Relaxed surfaces of LuZrCo2Si2 (P21/m)

Miller indices refer to the conventional cell with roughly a = 6.5 Å, b = 4.0 Å, c = 6.9 Å, beta = 90.2°. A slab's termination, or an adsorbate's site, needn't be the most stable one. Unless it was free, the lattice is the bulk crystal's, which may come from another functional.

A (101) slab (8 Co, 4 Lu, 8 Si and 4 Zr atoms), relaxed in RPBE:
24
Lattice="3.9959 0 0 0 9.7162 0 0 0 23.0637" pbc="T T F"
Lu 0.999 6.615 7.583
Si 0.999 9.547 7.664
Zr 2.997 1.909 7.802
Co 2.997 4.82 8.369
Si 0.999 3.762 8.51
Co 2.997 9.013 8.678
Co 0.999 1.38 9.428
Si 2.997 6.724 9.634
Co 0.999 5.603 10.269
Si 2.997 0.685 10.569
Zr 0.999 8.439 10.589
Lu 2.997 3.607 10.663
Lu 0.999 1.604 12.401
Si 0.999 4.527 12.495
Zr 2.997 6.489 12.475
Co 2.997 9.325 12.794
Si 0.999 8.204 13.43
Co 2.997 3.831 13.636
Co 0.999 5.915 14.386
Si 2.997 1.449 14.554
Co 0.999 0.391 14.695
Zr 0.999 3.302 15.262
Si 2.997 5.381 15.399
Lu 2.997 8.313 15.481

A (101) slab with N added as an adsorbate (16 Co, 8 Lu, 1 N, 16 Si and 8 Zr atoms), relaxed in RPBE with the first 24 atoms held:
49
Lattice="7.9917 0 0 0 9.7162 0 0 0 23.0637" pbc="T T F"
Lu 0.999 6.615 6.333
Lu 4.995 6.615 6.333
Si 0.999 9.547 6.414
Si 4.995 9.547 6.414
Zr 2.997 1.909 6.552
Zr 6.993 1.909 6.552
Co 2.997 4.82 7.119
Co 6.993 4.82 7.119
Si 0.999 3.762 7.26
Si 4.995 3.762 7.26
Co 2.997 9.013 7.428
Co 6.993 9.013 7.428
Co 0.999 1.38 8.178
Co 4.995 1.38 8.178
Si 2.997 6.724 8.384
Si 6.993 6.724 8.384
Co 0.999 5.603 9.019
Co 4.995 5.603 9.019
Si 2.997 0.685 9.319
Si 6.993 0.685 9.319
Zr 0.999 8.439 9.339
Zr 4.995 8.439 9.339
Lu 2.997 3.607 9.413
Lu 6.993 3.607 9.413
Lu 1.028 1.611 11.171
Lu 4.965 1.612 11.171
Zr 2.997 6.478 11.221
Zr 6.993 6.464 11.205
Si 1.019 4.512 11.262
Si 4.974 4.512 11.262
Co 2.997 9.298 11.535
Co 6.993 9.305 11.533
Si 0.998 8.164 12.181
Si 4.995 8.165 12.181
Co 6.993 3.88 12.253
Co 2.997 3.825 12.381
Si 6.993 1.353 13.196
Co 0.984 5.837 13.162
Co 5.01 5.839 13.161
Co 1.009 0.371 13.435
Co 4.985 0.371 13.435
Si 2.997 1.508 13.368
Si 2.997 5.341 14.099
Zr 0.739 3.29 14.22
Zr 5.255 3.289 14.221
Si 6.992 5.402 14.236
Lu 2.998 8.302 14.214
Lu 6.992 8.305 14.229
N 6.993 3.873 15.258

A (101) slab with N added as an adsorbate (16 Co, 8 Lu, 1 N, 16 Si and 8 Zr atoms), relaxed in RPBE with the first 24 atoms held:
49
Lattice="7.9917 0 0 0 9.7162 0 0 0 23.0637" pbc="T T F"
Lu 0.999 6.615 6.333
Lu 4.995 6.615 6.333
Si 0.999 9.547 6.414
Si 4.995 9.547 6.414
Zr 2.997 1.909 6.552
Zr 6.993 1.909 6.552
Co 2.997 4.82 7.119
Co 6.993 4.82 7.119
Si 0.999 3.762 7.26
Si 4.995 3.762 7.26
Co 2.997 9.013 7.428
Co 6.993 9.013 7.428
Co 0.999 1.38 8.178
Co 4.995 1.38 8.178
Si 2.997 6.724 8.384
Si 6.993 6.724 8.384
Co 0.999 5.603 9.019
Co 4.995 5.603 9.019
Si 2.997 0.685 9.319
Si 6.993 0.685 9.319
Zr 0.999 8.439 9.339
Zr 4.995 8.439 9.339
Lu 2.997 3.607 9.413
Lu 6.993 3.607 9.413
Lu 0.999 1.574 11.191
Lu 4.995 1.58 11.156
Zr 2.992 6.456 11.226
Zr 6.997 6.456 11.226
Si 4.995 4.511 11.275
Si 0.999 4.546 11.39
Co 3.003 9.307 11.531
Co 6.986 9.307 11.531
Si 4.995 8.19 12.098
Si 0.999 8.256 12.141
Co 3.035 3.602 12.281
Co 6.954 3.602 12.281
Co 4.995 5.97 13.185
Si 2.987 1.371 13.309
Si 7.002 1.371 13.309
Co 4.995 0.363 13.431
Co 0.999 6.256 13.394
Co 0.999 0.362 13.529
Zr 0.999 3.297 13.95
Zr 4.995 3.275 13.95
Si 2.973 5.274 13.991
Si 7.016 5.274 13.991
N 0.999 8.125 14.121
Lu 3.147 8.173 14.259
Lu 6.842 8.173 14.259
